Relaxed structures: Al(111) on YAlO3(001) (orthorhombic perovskite structure)

The metal film is strained to fit the substrate, and the learned potential PET-MAD placed it. DFT then relaxed the substrate's upper half and the film's two nearest planes, with the rest of the film rigid.

The substrate's slab alone (16 Al, 48 O and 16 Y atoms), relaxed in r2SCAN+rVV10:
80
Lattice="0 7.3621 0 -10.6209 0 0 0 0 29.5999" pbc="T T F"
O -6.248 0.128 5.5
O -0.938 0.128 5.5
O -6.248 3.552 5.5
O -0.938 3.552 5.5
O -7.957 5.521 6.019
O -2.647 5.521 6.019
Y -10.509 1.84 6.329
Y -5.199 1.84 6.329
Y -5.517 5.521 6.279
Y -0.207 5.521 6.279
O -8.163 1.84 6.543
O -2.853 1.84 6.543
Al -7.8 3.731 6.464
Al -2.49 3.731 6.464
Al -7.8 7.311 6.464
Al -2.489 7.311 6.464
O -9.481 3.955 7.418
O -4.17 3.955 7.418
O -9.481 7.088 7.418
O -4.17 7.088 7.418
O -6.877 3.965 8.01
O -1.567 3.965 8.01
O -6.878 7.078 8.011
O -1.567 7.078 8.011
O -5.444 1.84 8.546
O -0.134 1.84 8.546
Y -8.252 5.521 8.914
Y -2.941 5.521 8.914
Y -7.722 1.84 9.026
Y -2.412 1.84 9.026
Al -10.606 3.682 8.976
Al -5.295 3.682 8.976
Al -10.606 7.361 8.976
Al -5.296 7.361 8.976
O -10.483 5.521 9.398
O -5.172 5.521 9.398
O -9.064 0.323 10.051
O -3.753 0.323 10.051
O -9.064 3.358 10.051
O -3.753 3.358 10.051
O -6.406 0.342 10.522
O -1.096 0.342 10.522
O -6.406 3.339 10.522
O -1.096 3.339 10.522
O -7.821 5.522 11.151
O -2.511 5.522 11.151
Y -10.375 1.84 11.54
Y -5.065 1.84 11.54
Al -7.949 0.001 11.582
Al -2.639 0.001 11.582
Al -7.949 3.68 11.582
Al -2.639 3.68 11.582
Y -5.595 5.522 11.642
Y -0.284 5.522 11.642
O -8.108 1.841 12.019
O -2.797 1.841 12.019
O -9.529 3.972 12.549
O -4.219 3.972 12.549
O -9.529 7.072 12.549
O -4.219 7.072 12.549
O -6.823 3.957 13.14
O -1.513 3.957 13.14
O -6.823 7.087 13.14
O -1.513 7.087 13.14
O -5.506 1.841 14.016
O -0.195 1.841 14.016
Al -10.453 3.734 14.095
Al -5.142 3.734 14.095
Al -10.453 7.309 14.095
Al -5.142 7.309 14.095
Y -7.851 1.84 14.232
Y -2.541 1.84 14.232
Y -8.168 5.522 14.279
Y -2.857 5.522 14.279
O -10.615 5.522 14.544
O -5.304 5.522 14.544
O -8.901 0.127 15.058
O -3.591 0.127 15.058
O -8.901 3.554 15.058
O -3.591 3.554 15.058

The strained film alone (44 Al atoms), relaxed in r2SCAN+rVV10:
44
Lattice="0 7.3621 0 -10.6209 0 0 0 0 29.5999" pbc="T T F"
Al -0.286 0.361 17.3
Al -3.183 1.03 17.3
Al -6.08 1.699 17.3
Al -8.976 2.369 17.3
Al -1.252 3.038 17.3
Al -4.149 3.707 17.3
Al -7.045 4.376 17.3
Al -9.942 5.046 17.3
Al -2.217 5.715 17.3
Al -5.114 6.384 17.3
Al -8.011 7.053 17.3
Al -4.801 0.6 19.605
Al -7.698 1.27 19.605
Al -10.595 1.939 19.605
Al -2.87 2.608 19.605
Al -5.767 3.277 19.605
Al -8.664 3.947 19.605
Al -0.939 4.616 19.605
Al -3.836 5.285 19.605
Al -6.732 5.955 19.605
Al -9.629 6.624 19.605
Al -1.905 7.293 19.605
Al -6.42 0.199 21.873
Al -9.317 0.868 21.873
Al -1.593 1.537 21.873
Al -4.489 2.207 21.873
Al -7.386 2.876 21.873
Al -10.283 3.545 21.873
Al -2.558 4.214 21.873
Al -5.455 4.884 21.873
Al -8.352 5.553 21.873
Al -0.627 6.222 21.873
Al -3.524 6.891 21.873
Al -0.305 0.422 24.176
Al -3.202 1.091 24.176
Al -6.099 1.76 24.176
Al -8.995 2.43 24.176
Al -1.271 3.099 24.176
Al -4.167 3.768 24.176
Al -7.064 4.437 24.176
Al -9.961 5.107 24.176
Al -2.236 5.776 24.176
Al -5.133 6.445 24.176
Al -8.03 7.115 24.176
